Relaxed point defects in Zr3AlC (Cmcm)

Each is one defect in a periodic cell, named by the atoms that it adds and removes. Nearby atoms may have rearranged, and its site needn't be the most stable one. Unless it was free, the lattice is the bulk crystal's, which may come from another functional.

W in place of one Zr atom (Al12C12WZr35), relaxed in r2SCAN:
60
Lattice="-10.2271 0 0 5.1135 5.8357 9.1504 0 23.343 18.3009" pbc="T T T"
Zr -6.832 4.335 4.189
Zr -3.395 4.335 4.189
Zr 0 4.345 4.217
C -8.517 5.844 4.584
C -5.114 5.827 4.591
C -1.71 5.844 4.584
Zr -5.114 5.305 6.874
Zr -1.697 5.324 6.87
Zr 1.697 5.324 6.87
Al -5.114 8.829 6.948
Zr -6.806 7.348 8.772
Zr -3.421 7.348 8.772
Zr 0 7.341 8.767
C -5.114 5.847 9.155
C -1.71 5.842 9.154
C 1.71 5.842 9.154
C -6.748 11.61 9.157
C -3.479 11.61 9.157
C 0 11.639 9.155
Zr -1.719 10.148 9.527
Zr 1.719 10.148 9.527
W -5.114 10.308 9.476
Al -3.533 8.818 11.368
Al 0 8.757 11.439
Al 3.533 8.818 11.368
Zr 0 12.148 11.442
Al -8.525 14.54 11.44
Al -1.702 14.54 11.44
Al -5.114 14.563 11.433
Zr -6.798 12.144 11.45
Zr -3.429 12.144 11.45
Zr -6.817 16.022 13.327
Zr -3.41 16.022 13.327
Zr 0 16.037 13.322
C -5.114 17.505 13.725
Zr -5.114 13.167 14.108
Zr -1.694 13.16 14.131
Zr 1.694 13.16 14.131
Al -3.404 14.598 16.001
Al 3.404 14.598 16.001
Zr -5.114 16.989 16.009
Zr -1.684 16.986 16.001
Zr 1.684 16.986 16.001
Al -8.506 20.43 16.022
Al -5.114 20.421 16.047
Al -1.721 20.43 16.022
Zr -3.375 18.943 17.932
Zr 3.375 18.943 17.932
Zr 0 18.998 17.915
Zr -5.114 21.868 18.706
Zr -1.711 21.853 18.69
Zr 1.711 21.853 18.69
Zr 0 23.839 20.59
Zr -6.851 23.91 20.58
Zr -3.377 23.91 20.58
C -3.405 23.351 22.863
C 3.405 23.351 22.863
Zr -1.701 24.844 23.248
Zr 1.701 24.844 23.248
Zr -5.114 24.846 23.257

W in place of one Al atom (Al11C12WZr36), relaxed in r2SCAN:
60
Lattice="-10.2271 0 0 5.1135 5.8357 9.1504 0 23.343 18.3009" pbc="T T T"
C -6.818 0.002 0.004
C -3.409 0.002 0.004
Al -8.504 2.914 2.288
Al -5.114 2.895 2.288
Al -1.723 2.914 2.288
Zr -6.811 4.346 4.195
Zr -3.416 4.346 4.195
Zr 0 4.322 4.205
C -8.526 5.815 4.582
C -1.701 5.815 4.582
Zr -5.114 5.341 6.862
Zr -1.701 5.323 6.869
Zr 1.701 5.323 6.869
Zr -6.829 7.327 8.759
Zr -3.398 7.327 8.759
Zr 0 7.318 8.754
C -5.114 5.874 9.141
C -6.814 11.65 9.144
C -3.413 11.65 9.144
Zr -5.114 10.158 9.521
Zr -1.698 10.182 9.53
Zr 1.698 10.182 9.53
Zr -6.801 12.174 11.438
Zr -3.426 12.174 11.438
Zr 0 12.212 11.438
W -5.114 14.472 11.438
Al -8.465 14.556 11.438
Al -1.762 14.556 11.438
Zr -6.775 16.011 13.279
Zr -3.452 16.011 13.279
Zr 0 16.004 13.323
C 0 11.68 13.721
Zr -5.114 13.177 14.052
Zr -1.708 13.16 14.11
Zr 1.708 13.16 14.11
Al -3.412 14.622 16.007
Al 0 14.604 16.002
Al 3.412 14.622 16.007
Zr -5.114 17.012 16.014
Zr -1.701 16.995 16.007
Zr 1.701 16.995 16.007
Zr -6.821 18.996 17.917
Zr -3.406 18.996 17.917
Zr 0 19.013 17.975
C -5.114 17.516 18.305
Zr -5.114 21.839 18.703
Zr -1.661 21.847 18.747
Zr 1.661 21.847 18.747
Zr -6.811 23.867 20.588
Zr -3.416 23.867 20.588
Zr 0 23.905 20.588
C -3.409 23.345 22.872
C 3.409 23.345 22.872
C 0 23.381 22.886
Zr -5.114 24.825 23.273
Zr -1.716 24.834 23.268
Zr 1.716 24.834 23.268
Al -3.412 26.294 25.17
Al 0 26.276 25.175
Al 3.412 26.294 25.17

W in place of one C atom (Al12C11WZr36), relaxed in r2SCAN:
60
Lattice="-10.2271 0 0 5.1135 5.8357 9.1504 0 23.343 18.3009" pbc="T T T"
C -6.737 0 0
C -3.49 0 0
W 0 0 0
Al -5.114 2.876 2.284
Zr -6.83 4.35 4.166
Zr -3.397 4.35 4.166
Zr 0 4.337 4.191
Zr -5.114 5.193 6.651
Zr -1.722 5.318 6.841
Zr 1.722 5.318 6.841
Al -5.114 8.738 6.884
Zr 0 7.336 8.735
Zr -3.186 7.461 8.759
Zr 3.186 7.461 8.759
C -6.807 11.671 9.15
C -3.42 11.671 9.15
C 0 11.671 9.15
Zr -5.114 10.165 9.54
Zr -1.712 10.186 9.541
Zr 1.712 10.186 9.541
Zr -6.802 12.213 11.429
Zr -3.425 12.213 11.429
Zr 0 12.183 11.413
Al -3.377 8.778 11.453
Al 3.377 8.778 11.453
Al -8.572 14.539 11.495
Al -1.656 14.539 11.495
Zr -6.818 16.016 13.342
Zr -3.409 16.016 13.342
Zr 0 16.03 13.355
C 0 11.693 13.64
C -3.413 11.678 13.712
C 3.413 11.678 13.712
C -8.526 17.501 13.739
C -1.701 17.501 13.739
C -5.114 17.486 13.811
Zr -5.114 13.149 14.097
Zr -1.705 13.162 14.109
Zr 1.705 13.162 14.109
Al -3.458 14.639 15.956
Al 3.458 14.639 15.956
Zr -5.114 16.996 16.039
Zr -1.688 16.966 16.022
Zr 1.688 16.966 16.022
Al -8.491 20.401 15.998
Al -1.737 20.401 15.998
Zr -6.825 18.993 17.91
Zr -3.402 18.993 17.91
Zr 0 19.014 17.911
Zr -8.3 21.718 18.692
Zr -1.927 21.718 18.692
Zr -5.114 21.843 18.717
Al 0 20.441 20.568
Zr -6.835 23.861 20.61
Zr -3.392 23.861 20.61
Zr 0 23.986 20.801
Zr -5.114 24.842 23.261
Zr -1.716 24.829 23.286
Zr 1.716 24.829 23.286
Al 0 26.303 25.167
